Relaxed crystal structures

BaAl4O7 (Pnma), relaxed in r2SCAN:
{"group": "Pnma", "cell": {"a": 10.264, "b": 12.891, "c": 4.898}, "sites": [["Ba", "4c", 0.1664, 0.25, 0.2266], ["Al", "8d", 0.0922, 0.6319, 0.2937], ["Al", "8d", 0.1569, 0.0016, 0.7997], ["O", "4c", 0.3384, 0.25, 0.7082], ["O", "8d", 0.0693, 0.1162, 0.8024], ["O", "8d", 0.1097, 0.6134, 0.6454], ["O", "8d", 0.1899, 0.5312, 0.1453]]}

RaAl4O7 (Pnma), relaxed in r2SCAN:
{"group": "Pnma", "cell": {"a": 10.308, "b": 12.948, "c": 4.938}, "sites": [["Ra", "4c", 0.1553, 0.25, 0.2422], ["Al", "8d", 0.0936, 0.6311, 0.2916], ["Al", "8d", 0.1564, 0.0011, 0.7977], ["O", "4c", 0.3415, 0.25, 0.7066], ["O", "8d", 0.0669, 0.1141, 0.8053], ["O", "8d", 0.1081, 0.612, 0.6405], ["O", "8d", 0.1929, 0.5331, 0.139]]}

BaGa4O7 (Pnma), relaxed in r2SCAN:
{"group": "Pnma", "cell": {"a": 10.516, "b": 13.132, "c": 4.897}, "sites": [["Ba", "4c", 0.1716, 0.25, 0.2519], ["Ga", "8d", 0.0877, 0.6334, 0.3088], ["Ga", "8d", 0.1558, 0.0035, 0.8037], ["O", "4c", 0.3314, 0.25, 0.7122], ["O", "8d", 0.0819, 0.127, 0.7658], ["O", "8d", 0.11, 0.6212, 0.6813], ["O", "8d", 0.175, 0.5178, 0.1804]]}

SrAl4O7 (Pnma), relaxed in r2SCAN:
{"group": "Pnma", "cell": {"a": 10.253, "b": 12.982, "c": 4.958}, "sites": [["Sr", "4c", 0.1906, 0.25, 0.1317], ["Al", "8d", 0.0894, 0.6312, 0.2808], ["Al", "8d", 0.1596, 0.0015, 0.7924], ["O", "4c", 0.3406, 0.25, 0.7108], ["O", "8d", 0.0708, 0.1151, 0.8219], ["O", "8d", 0.1156, 0.6109, 0.6256], ["O", "8d", 0.1921, 0.5362, 0.1291]]}

RaGa4O7 (Pnma), relaxed in r2SCAN:
{"group": "Pnma", "cell": {"a": 10.56, "b": 13.157, "c": 4.977}, "sites": [["Ra", "4c", 0.1599, 0.25, 0.249], ["Ga", "8d", 0.09, 0.6327, 0.3065], ["Ga", "8d", 0.1547, 0.0025, 0.8023], ["O", "4c", 0.3319, 0.25, 0.7109], ["O", "8d", 0.0782, 0.1249, 0.7744], ["O", "8d", 0.1069, 0.62, 0.6737], ["O", "8d", 0.1789, 0.5198, 0.1716]]}

CaAl4O7 (Pnma), relaxed in r2SCAN:
{"group": "Pnma", "cell": {"a": 10.274, "b": 12.909, "c": 5.066}, "sites": [["Ca", "4c", 0.196, 0.25, 0.0344], ["Al", "8d", 0.0839, 0.6293, 0.2799], ["Al", "8d", 0.1664, 0.0003, 0.7878], ["O", "4c", 0.3501, 0.25, 0.7115], ["O", "8d", 0.0778, 0.1159, 0.8122], ["O", "8d", 0.1236, 0.6098, 0.6119], ["O", "8d", 0.1869, 0.5366, 0.1225]]}
